Relaxed structures from a DFT study of the gas-phase silylation TaF5 + SiHCl3 → Ta(SiCl3)F4 + HF

They can include metastable forms and fragments. Learned potentials proposed many of the starting structures.

The products' complex (3 Cl, 5 F, 1 H, 1 Si and 1 Ta atoms, singlet), relaxed in ωB97X-D3(BJ):
11
pbc="F F F"
Ta 1.298 -0.05 -0.204
F 2.684 -1.007 0.608
F 1.968 1.025 -1.535
F 0.787 -1.456 -1.331
F 1.25 1.283 1.113
F 0.306 -1.316 1.406
Cl -2.38 -0.473 1.093
Si -1.309 0.581 -0.404
H -0.66 -1.175 1.477
Cl -2.203 0.044 -2.154
Cl -1.741 2.544 -0.068
